Relaxed surfaces of Cu3AsS4 (I-42m)

Miller indices refer to the conventional cell with roughly a = 5.2 Å, c = 10.4 Å. A slab's termination, or an adsorbate's site, needn't be the most stable one. Unless it was free, the lattice is the bulk crystal's, which may come from another functional.

A (102) slab with As3CuS6 beyond the crystal's formula (8 As, 16 Cu and 26 S atoms), relaxed in r2SCAN:
50
Lattice="5.259 0 0 0 14.8488 0 0 0 27.1327" pbc="T T F"
As 0.682 4.836 7.08
S 4.038 5.756 7.151
As 2.795 9.276 8.834
S 1.26 3.733 8.885
Cu 2.529 5.646 8.852
S 1.338 7.603 8.957
S 1.37 11.019 8.954
S 1.163 14.822 9.02
Cu 2.217 12.956 9.521
S 3.927 1.799 10.745
Cu 5.175 3.692 10.679
S 3.897 5.561 10.711
As 5.226 0.014 10.778
Cu 5.235 7.455 10.756
Cu 0.039 11.085 10.758
S 3.926 9.299 10.872
S 3.963 12.925 10.862
S 1.277 3.676 12.548
Cu 2.612 1.818 12.577
As 2.61 5.515 12.587
S 1.315 7.384 12.625
Cu 2.589 9.244 12.678
S 1.295 11.099 12.691
Cu 2.606 12.995 12.688
S 1.261 14.84 12.686
S 3.89 1.793 14.446
Cu 5.236 3.638 14.444
S 3.925 5.535 14.442
Cu 5.219 7.39 14.455
S 3.944 9.249 14.508
As 5.24 11.119 14.545
S 3.907 12.958 14.584
Cu 5.241 14.816 14.555
S 1.334 3.708 16.271
S 1.297 7.335 16.261
As 2.596 1.771 16.355
Cu 2.668 5.549 16.375
Cu 2.606 9.179 16.377
S 1.267 11.073 16.422
S 1.297 14.835 16.388
Cu 2.546 12.942 16.454
Cu 4.846 3.678 17.612
S 3.793 1.812 18.112
S 3.999 5.615 18.178
S 3.968 9.031 18.176
S 3.89 12.9 18.248
As 0.165 7.357 18.298
Cu 5.158 10.987 18.281
S 1.409 10.878 19.982
As 3.312 11.797 20.053

A (102) slab with As2S2 beyond the crystal's formula (7 As, 15 Cu and 22 S atoms), relaxed in r2SCAN:
44
Lattice="5.259 0 0 0 14.8488 0 0 0 25.2766" pbc="T T F"
As 0.201 3.792 7.052
S 4.018 5.3 7.151
As 2.778 9.221 8.762
S 1.337 10.962 8.843
Cu 2.689 5.714 8.939
S 1.336 7.513 8.878
S 1.176 14.771 8.941
S 1.393 3.79 8.957
Cu 2.269 1.806 9.433
Cu 2.247 12.856 9.435
Cu 0.03 7.476 10.736
Cu 0.045 11.027 10.69
S 4.017 1.874 10.778
Cu 0.068 3.737 10.807
S 3.997 5.557 10.787
S 3.9 9.268 10.805
S 3.976 12.892 10.783
As 5.234 14.787 10.79
Cu 2.631 1.821 12.599
As 2.684 5.536 12.638
S 1.361 7.379 12.606
S 1.3 11.077 12.623
Cu 2.614 12.96 12.638
S 1.361 3.693 12.67
Cu 2.631 9.251 12.678
S 1.3 14.844 12.653
S 3.9 1.804 14.472
Cu 0.03 3.596 14.541
S 3.997 5.515 14.49
Cu 0.068 7.335 14.47
S 4.017 9.198 14.498
As 5.234 11.133 14.486
S 3.976 13.028 14.493
Cu 0.045 0.044 14.587
Cu 2.269 9.266 15.843
Cu 2.247 13.064 15.842
Cu 2.689 5.358 16.338
S 1.393 7.282 16.32
S 1.176 11.149 16.336
S 1.337 0.109 16.433
S 1.336 3.559 16.399
As 2.778 1.851 16.515
S 4.018 5.772 18.126
As 0.201 7.28 18.225

A (102) slab with As4Cu2S8 beyond the crystal's formula (8 As, 14 Cu and 24 S atoms), relaxed in r2SCAN:
46
Lattice="5.259 0 0 0 14.8488 0 0 0 27.1327" pbc="T T F"
As 0.647 4.803 7.123
S 3.999 5.707 7.173
S 1.239 3.716 8.939
Cu 2.491 5.646 8.878
As 2.617 9.381 8.864
S 1.289 7.583 8.988
S 1.334 11.107 9.088
Cu 5.144 3.643 10.723
S 3.89 5.547 10.73
As 0.086 14.805 10.661
Cu 5.181 7.462 10.77
Cu 5.164 11.178 10.798
S 3.933 13.084 10.807
S 3.983 1.727 10.851
S 3.902 9.311 10.851
Cu 2.576 1.79 12.603
S 1.288 3.675 12.576
As 2.614 5.523 12.603
S 1.305 7.394 12.625
Cu 2.589 9.264 12.676
S 1.279 11.119 12.657
Cu 2.627 13.016 12.655
S 1.269 14.82 12.694
S 3.898 1.813 14.439
Cu 5.257 3.618 14.478
S 3.909 5.515 14.475
Cu 5.218 7.37 14.457
S 3.934 9.24 14.508
As 5.244 11.111 14.53
Cu 5.205 14.843 14.53
S 3.918 12.958 14.557
S 1.354 0.058 16.282
S 1.303 3.55 16.325
Cu 2.534 5.456 16.335
S 1.273 7.322 16.281
Cu 2.552 9.172 16.362
S 1.261 11.087 16.402
Cu 2.515 12.991 16.41
As 2.715 1.829 16.472
S 3.964 5.526 18.045
S 3.918 9.05 18.145
S 3.868 12.917 18.194
As 5.246 7.252 18.269
Cu 5.12 10.988 18.255
S 1.369 10.927 19.96
As 3.277 11.83 20.01

A (001) slab (3 As, 9 Cu and 12 S atoms), relaxed in r2SCAN+rVV10:
24
Lattice="5.2365 0 0 0 5.2365 0 0 0 29.7966" pbc="T T F"
Cu 0 2.618 8.077
S 3.823 1.092 8.318
S 1.413 4.145 8.318
Cu 2.618 2.618 9.599
As 0 0 9.685
S 1.299 1.316 10.994
S 3.937 3.921 10.994
Cu 2.618 0 12.276
Cu 0 2.618 12.297
S 3.912 1.319 13.584
S 1.325 3.917 13.584
Cu 0 0 14.898
As 2.618 2.618 14.898
S 1.325 1.319 16.212
S 3.912 3.917 16.212
Cu 2.618 0 17.521
Cu 0 2.618 17.499
S 3.937 1.316 18.803
S 1.299 3.921 18.803
As 0 0 20.111
Cu 2.618 2.618 20.197
S 1.413 1.092 21.479
S 3.823 4.145 21.479
Cu 0 2.618 21.72

A (323) slab (8 As, 24 Cu and 32 S atoms), relaxed in r2SCAN+rVV10 with the first 24 atoms held:
64
Lattice="9.7871 0 0 -4.1649 10.9096 0 0 0 24.709" pbc="T T F"
S 5.615 10.284 10.457
Cu 4.912 8.142 10.603
S 6.3 0.562 10.77
Cu 1.42 9.305 10.938
S 2.81 1.693 11.091
Cu -2.073 10.468 11.273
S -0.716 2.863 11.433
As 8.386 0.722 11.608
S 5.596 4.027 11.797
Cu 4.894 1.885 11.943
S 2.116 5.214 12.11
Cu 1.401 3.048 12.278
S -1.374 6.346 12.431
Cu 7.695 4.211 12.613
S 4.887 7.515 12.773
As 4.203 5.375 12.948
S 1.413 8.68 13.138
Cu 0.71 6.538 13.283
S -2.068 9.867 13.451
Cu -2.783 7.701 13.618
S 8.394 0.089 13.771
Cu 3.512 8.864 13.953
S 4.868 1.258 14.113
As 0.019 10.027 14.288
S -2.89 9.72 6.643
S 3.459 10.698 7.459
As 3.744 8.56 7.747
S 4.066 0.881 7.827
S 0.724 2.18 8.059
Cu 6.224 8.299 8.075
Cu -1.384 9.925 8.171
Cu -4.13 10.902 8.157
S 7.002 3.19 8.43
Cu 6.187 1.152 8.578
S 3.476 4.385 8.654
As 2.76 2.306 8.902
S 0.023 5.6 9.114
Cu -0.751 3.465 9.216
Cu 5.576 4.414 9.531
S 6.329 6.665 9.509
S 2.815 7.956 9.726
Cu 2.164 5.768 9.862
S -0.678 9.097 10.075
As -1.32 6.902 10.259
S 1.4 2.477 14.479
Cu 0.692 0.308 14.646
S 7.801 3.536 14.8
Cu 6.963 1.362 15.106
S 4.207 4.649 15.149
Cu 3.434 2.465 15.475
Cu 6.367 5.054 15.464
S 0.723 5.835 15.483
Cu 2.887 6.32 15.793
S 6.934 7.146 15.841
As 0.048 3.649 15.882
Cu -0.695 7.39 16.05
S 3.59 8.383 16.217
S 0.11 9.396 16.441
Cu 2.303 10.114 16.637
S -3.517 10.645 16.835
Cu 2.816 0.177 16.98
As 5.694 8.513 17.243
S 6.264 1.267 17.299
S 4.215 1.824 17.487

A (323) slab (8 As, 24 Cu and 32 S atoms), relaxed in r2SCAN+rVV10 with the first 26 atoms held:
64
Lattice="9.7871 0 0 -4.1649 10.9096 0 0 0 25.3648" pbc="T T F"
As 8.386 0.722 10.588
S 5.596 4.027 10.778
Cu 4.894 1.885 10.923
S 2.116 5.214 11.091
Cu 1.401 3.048 11.258
S -1.374 6.346 11.412
Cu 7.695 4.211 11.594
S 4.887 7.515 11.754
As 4.203 5.375 11.929
S 1.413 8.68 12.118
Cu 0.71 6.538 12.264
S -2.068 9.867 12.431
Cu -2.783 7.701 12.599
S 8.394 0.089 12.752
Cu 3.512 8.864 12.934
S 4.868 1.258 13.094
As 0.019 10.027 13.269
S 1.394 2.423 13.458
Cu 0.691 0.281 13.604
S 7.701 3.61 13.771
Cu 6.985 1.444 13.939
S 4.211 4.741 14.092
Cu 3.493 2.607 14.274
S 0.685 5.911 14.434
As 0 3.77 14.609
S 6.997 7.076 14.799
S 1.116 2.367 6.906
S 3.574 4.558 7.672
As 3.216 2.354 7.797
Cu 0.518 0.679 8.048
S 0.047 5.707 8.035
S 6.483 6.898 8.254
Cu 0.036 3.551 8.472
S 2.841 7.955 8.735
Cu 5.333 5.138 8.858
Cu 2.144 5.861 8.88
S -0.618 9.101 9.028
As -1.311 7.009 9.239
Cu 4.898 7.96 9.473
S 5.62 10.161 9.523
S 6.357 0.567 9.738
Cu 1.515 9.268 9.873
S 2.833 1.756 10.036
Cu -1.995 10.487 10.164
S -0.715 2.903 10.411
Cu 6.288 4.888 15.015
S 3.529 8.204 15.075
Cu -0.688 7.399 15.197
Cu 2.786 6.033 15.409
S 0.097 9.404 15.567
Cu 2.257 9.797 15.819
S -3.528 10.544 15.866
As 5.581 8.336 16.039
Cu 2.769 0.005 16.163
S 6.981 0.954 16.199
Cu 9.14 1.304 16.481
S 3.532 2.038 16.489
S 0.18 3.31 16.778
Cu 2.436 3.862 17.062
S 6.26 4.25 17.189
Cu 4.466 5.503 17.53
As 5.578 2.167 17.583
S 2.369 5.92 17.628
S 5.488 7.553 18.005

A (111) slab (6 As, 18 Cu and 24 S atoms), relaxed in r2SCAN+rVV10 with the first 20 atoms held:
48
Lattice="7.4055 0 0 -3.7027 11.075 0 0 0 24.1761" pbc="T T F"
Cu 1.851 1.84 10.127
Cu 5.554 1.84 10.127
S -1.872 8.598 10.56
S 1.872 8.598 10.56
Cu 0 9.837 10.999
As 3.703 9.837 10.999
S 0 5.545 11.42
S 3.703 5.532 11.458
Cu -1.851 6.759 11.872
Cu 1.851 6.759 11.872
S 1.872 2.442 12.304
S 5.534 2.442 12.304
Cu 0 3.681 12.744
As 3.703 3.681 12.744
S 0 10.45 13.203
S 3.703 10.464 13.164
Cu 1.851 0.602 13.616
Cu 5.554 0.602 13.616
S -1.831 7.36 14.049
S 1.831 7.36 14.049
S -1.734 9.796 7.052
S 1.734 9.796 7.052
As 3.703 0.123 7.418
Cu 3.703 10.498 7.801
S 0 6.732 7.982
S 3.703 6.751 7.988
Cu -1.885 7.937 8.349
Cu 1.885 7.937 8.349
S 1.803 3.69 8.786
S 5.602 3.69 8.786
As 0 4.897 9.241
Cu 3.703 4.935 9.206
S 0 0.628 9.715
S 3.703 0.598 9.69
As 0 8.617 14.516
Cu 3.703 8.651 14.656
Cu -1.789 5.384 14.922
Cu 1.789 5.384 14.922
S 0 4.137 15.015
S 3.703 4.312 15.042
S 1.774 1.161 15.848
S 5.631 1.161 15.848
Cu 3.703 2.227 15.767
As 0 2.44 16.548
Cu -2.157 10.123 16.491
Cu 2.157 10.123 16.491
S 0 9.249 16.604
S 3.703 8.678 16.899

A (312) slab (7 As, 21 Cu and 28 S atoms), relaxed in r2SCAN+rVV10 with the first 24 atoms held:
56
Lattice="6.399 0 0 -2.1713 14.1688 0 0 0 27.1473" pbc="T T F"
Cu 4.256 0.639 11.805
Cu 5.313 4.181 11.805
As -0.029 7.724 11.805
Cu 1.028 11.266 11.805
S 2.101 1.292 12.205
S 3.186 4.819 12.22
S 4.238 8.348 12.188
S -1.099 11.925 12.185
As 2.114 3.214 13.383
Cu 3.171 6.756 13.383
Cu 4.228 10.298 13.383
Cu -1.114 13.84 13.383
S 5.329 0.31 13.798
S -0.018 3.839 13.766
S 1.043 7.415 13.764
S 2.072 10.951 13.784
Cu 5.313 2.246 14.962
Cu -0.029 5.788 14.962
Cu 1.028 9.331 14.962
As 2.085 12.873 14.962
S 3.186 2.905 15.342
S -0.047 13.498 15.345
S 4.215 6.441 15.362
S -1.099 9.969 15.377
S 4.137 1.242 7.316
Cu 6.002 0.515 8.031
As 4.274 3.127 8.646
S 4.065 10.602 8.762
S 2.062 3.374 8.93
Cu 1.364 14.001 8.888
S -0.88 13.915 9.052
Cu -0.477 9.867 9.453
Cu 1.061 1.756 10.163
As 4.277 12.362 10.209
Cu 3.423 9.249 10.38
S -0.184 5.921 10.543
S 5.255 2.294 10.584
Cu 1.705 4.811 10.552
S 1.187 9.285 10.617
S 2.099 12.884 10.619
Cu -1.464 12.004 16.101
Cu 2.234 1.232 16.627
As 4.196 8.355 16.607
Cu 3.379 4.783 16.689
S 0.033 1.891 16.879
S 1.18 5.396 16.879
S 2.134 9.062 16.963
S 3.032 12.699 16.963
Cu 0.745 7.456 17.492
Cu 4.768 0.708 17.7
As 0.166 3.8 18.117
S -1.16 8.098 18.433
S 4.488 4.427 18.631
S 2.875 0.493 18.662
Cu 3.298 2.577 18.805
S 1.407 3.426 19.817

A (312) slab (11 As, 33 Cu and 44 S atoms), relaxed in r2SCAN+rVV10 with the first 24 atoms held:
88
Lattice="6.399 0 0 -2.1713 14.1688 0 0 0 33.4608" pbc="T T F"
Cu 5.313 2.246 14.962
Cu -0.029 5.788 14.962
Cu 1.028 9.331 14.962
As 2.085 12.873 14.962
S 3.186 2.905 15.342
S -0.047 13.498 15.345
S 4.215 6.441 15.362
S -1.099 9.969 15.377
Cu 2.114 1.279 16.54
Cu 3.171 4.821 16.54
As 4.228 8.363 16.54
Cu -1.114 11.905 16.54
S -0.041 1.931 16.94
S 2.096 8.988 16.923
S 3.157 12.564 16.921
S 1.043 5.459 16.955
Cu 5.313 0.311 18.119
As -0.029 3.853 18.119
Cu 1.028 7.395 18.119
Cu 2.085 10.938 18.119
S 3.186 0.949 18.533
S 4.238 4.478 18.502
S -1.099 8.054 18.499
S -0.07 11.59 18.519
S 4.124 1.201 7.308
Cu 5.994 0.489 8.024
As 4.274 3.112 8.599
S 4.092 10.593 8.818
S 2.066 3.394 8.873
Cu 1.358 13.987 8.907
S -0.886 13.914 9.057
Cu -0.453 9.86 9.529
Cu 1.025 1.788 10.085
As 4.267 12.373 10.235
Cu 3.468 9.234 10.438
Cu 1.761 4.78 10.545
S -0.126 5.896 10.502
S 5.231 2.311 10.557
S 1.226 9.202 10.635
S 2.087 12.893 10.653
Cu 5.383 4.227 11.735
Cu 1.015 11.197 11.738
Cu 4.175 0.711 11.784
As 0.027 7.632 11.835
S 2.017 1.349 12.157
S 3.208 4.796 12.239
S 4.288 8.323 12.237
S -1.067 11.932 12.195
As 2.098 3.216 13.4
Cu 3.172 6.725 13.39
Cu 4.237 10.309 13.376
Cu -1.121 13.871 13.379
S 5.299 0.314 13.774
S -0.036 3.854 13.757
S 1.067 7.392 13.797
S 2.072 10.946 13.76
Cu 3.184 2.884 19.734
Cu 4.231 6.418 19.715
Cu -1.132 9.978 19.691
As -0.033 13.51 19.722
S 1.061 3.558 20.08
S 2.07 7.053 20.108
S 3.147 10.616 20.075
S 4.227 14.147 20.067
Cu 0.021 1.914 21.309
As 2.091 8.997 21.256
Cu 3.166 12.55 21.266
Cu 1.103 5.421 21.391
S -0.034 9.632 21.625
S 4.265 2.553 21.682
S 5.332 6.065 21.672
S 1.04 13.176 21.688
Cu 4.96 8.112 22.364
As 4.252 4.467 22.934
Cu 3.43 0.897 23.012
Cu 0.079 11.497 22.954
S 1.228 1.502 23.197
S 3.063 8.826 23.241
S 4.285 12.174 23.181
S 2.198 5.173 23.345
Cu 0.798 3.56 23.814
Cu 2.628 10.989 24.007
As -1.97 14.077 24.433
S 5.299 4.208 24.756
S 4.527 0.535 24.956
S 0.741 10.766 24.98
Cu 1.162 12.853 25.12
S -0.732 13.696 26.131

A (213) slab (6 As, 18 Cu and 24 S atoms), relaxed in r2SCAN+rVV10 with the first 18 atoms held:
48
Lattice="6.399 0 0 2.1426 11.5114 0 0 0 25.5538" pbc="T T F"
Cu 7.456 8.14 10.713
S 1.042 0.421 10.955
Cu 4.256 9.927 11.199
S 4.246 2.181 11.463
Cu 5.313 0.202 11.684
S 1.042 3.955 11.916
As 2.114 1.989 12.17
S 4.269 5.763 12.402
Cu 5.313 3.775 12.656
S 7.441 7.567 12.898
Cu 2.114 5.562 13.141
S 4.246 9.327 13.406
Cu 5.313 7.348 13.627
S 7.441 11.101 13.859
As 2.114 9.135 14.113
S 2.126 1.397 14.345
Cu 5.313 10.921 14.598
S 5.298 3.202 14.841
S 5.41 9.444 6.922
S 2.144 10.974 7.486
S 3.253 1.264 8.023
Cu 6.034 7.79 8.087
Cu 3.527 9.408 8.15
As 6.473 10.889 8.276
S 6.462 2.952 8.466
Cu 1.104 1.029 8.726
S 3.263 4.8 8.961
Cu 4.407 2.823 9.23
S 6.451 6.402 9.624
Cu 1.177 4.379 9.666
S 3.172 8.313 9.994
As 4.249 6.292 10.225
S 6.421 10.14 10.447
Cu 6.341 1.185 15.147
S 2.111 4.805 15.286
Cu 3.238 2.85 15.698
S 5.31 6.735 15.838
Cu 3.146 6.57 15.963
As 6.395 4.74 16.124
S 2.203 8.514 16.341
Cu 6.408 8.495 16.532
S 5.353 10.384 16.829
Cu 3.182 10.366 17.011
S 6.288 0.646 17.373
S 3.278 2.32 17.876
Cu 1.093 2.423 17.918
S 6.434 4.338 18.2
As 4.196 0.352 18.326

A (211) slab (10 As, 30 Cu and 40 S atoms), relaxed in r2SCAN+rVV10 with the first 30 atoms held:
80
Lattice="6.399 0 0 -0.0575 19.5742 0 0 0 25.5651" pbc="T T F"
As 2.114 6.992 10.762
As 2.085 16.779 10.762
S -0.018 7.67 11.039
S -0.047 17.457 11.039
Cu 1.057 3.496 11.334
Cu 1.028 13.283 11.334
S 5.329 4.192 11.64
S 5.3 13.979 11.64
Cu 0 0 11.905
Cu -0.029 9.787 11.905
S 4.244 0.709 12.194
S 4.215 10.496 12.194
Cu 5.313 6.291 12.476
Cu 5.285 16.078 12.476
S 3.186 7.003 12.745
S 3.157 16.79 12.745
As 4.256 2.795 13.047
As 4.228 12.582 13.047
S 2.125 3.474 13.325
S 2.096 13.261 13.325
Cu 3.171 9.087 13.619
Cu 3.142 18.874 13.619
S 1.043 9.783 13.925
S 1.015 19.57 13.925
Cu 2.114 5.591 14.19
Cu 2.085 15.378 14.19
S 6.358 6.3 14.479
S 6.329 16.087 14.479
Cu 1.057 2.095 14.761
Cu 1.028 11.882 14.761
S 1.095 2.735 7.222
S 6.176 9.464 7.458
S 6.127 19.029 7.497
S 5.097 15.379 7.777
S 5.3 5.757 8.183
Cu 1.666 8.875 8.218
Cu 1.644 18.458 8.197
Cu 0.667 4.579 8.357
As 6.344 11.56 8.361
As 6.313 1.477 8.488
S 4.219 2.146 8.695
S 4.185 11.944 8.725
Cu 0.489 14.869 8.741
Cu 5.566 7.829 8.896
Cu 5.477 17.298 8.868
S 3.343 8.409 9.418
S 3.339 18.125 9.428
Cu 4.393 4.265 9.52
Cu 4.425 14.08 9.477
S 2.184 4.881 9.924
S 2.217 14.663 9.962
Cu 3.206 0.722 10.119
Cu 3.129 10.557 10.142
S 0.966 11.201 10.438
S 1.058 1.386 10.488
S 5.389 2.925 15.019
S 5.343 12.656 14.952
As 6.35 8.393 15.343
As 6.311 18.165 15.334
S 4.25 9.199 15.658
S 4.154 18.861 15.703
Cu 4.05 1.454 15.995
Cu 5.337 4.97 16.026
Cu 5.366 14.702 15.955
S 3.15 5.58 16.221
S 3.132 15.217 16.234
Cu 2.861 7.741 16.511
Cu 4.493 11.268 16.591
Cu 2.807 17.366 16.576
S 2.286 11.844 16.683
S 2.169 2.307 16.758
S 0.916 8.498 17.32
Cu 1.417 0.45 17.393
S 0.819 17.98 17.391
Cu 0.558 10.678 17.496
As 2.291 13.789 17.814
As 2.101 4.377 17.935
S 6.329 14.086 17.891
S 0.017 4.843 17.965
S 5.608 12.146 18.391

A (101) slab (6 As, 18 Cu and 24 S atoms), relaxed in r2SCAN+rVV10 with the first 18 atoms held:
48
Lattice="6.399 0 0 -2.1138 9.5561 0 0 0 28.1814" pbc="T T F"
Cu 4.256 0.961 11.75
Cu 0 5.739 11.75
S 3.184 2.892 12.344
S -1.072 7.67 12.344
Cu 1.057 2.395 12.921
Cu 3.199 7.174 12.921
S -0.011 4.293 13.523
S 2.132 9.071 13.523
As 4.256 3.83 14.091
As 0 8.608 14.091
S 1.042 0.952 14.659
S 3.184 5.73 14.659
Cu 5.313 0.487 15.261
Cu 1.057 5.265 15.261
S 4.269 2.406 15.838
S 0.013 7.184 15.838
Cu 2.114 1.922 16.431
Cu 4.256 6.7 16.431
S 5.321 2.267 7.579
S 1.171 6.829 7.604
Cu 5.923 0.28 7.941
Cu 3.492 1.654 8.732
S 2.093 3.358 8.697
Cu -0.654 6.334 8.686
S 4.256 7.955 8.789
As 0.06 2.906 9.415
As 2.084 7.573 9.383
S 1.035 9.507 10.038
S 5.29 4.721 10.063
Cu 3.111 4.234 10.501
Cu -1.14 9.054 10.51
S 0.019 1.436 11.151
S 2.161 6.183 11.165
S 0.995 3.819 16.996
S 3.187 8.644 17.044
Cu 5.301 3.271 17.675
Cu 1.113 8.028 17.682
S 2.145 0.425 18.142
S 4.183 5.193 18.126
As -0.004 0.121 18.77
As 2.059 4.66 18.792
Cu 3.227 1.831 19.409
S 0.885 6.535 19.386
S 5.395 1.944 19.49
Cu -1.352 6.602 19.533
Cu 2.574 7.521 20.198
S 2.167 3.435 20.518
S 4.445 8.413 20.64
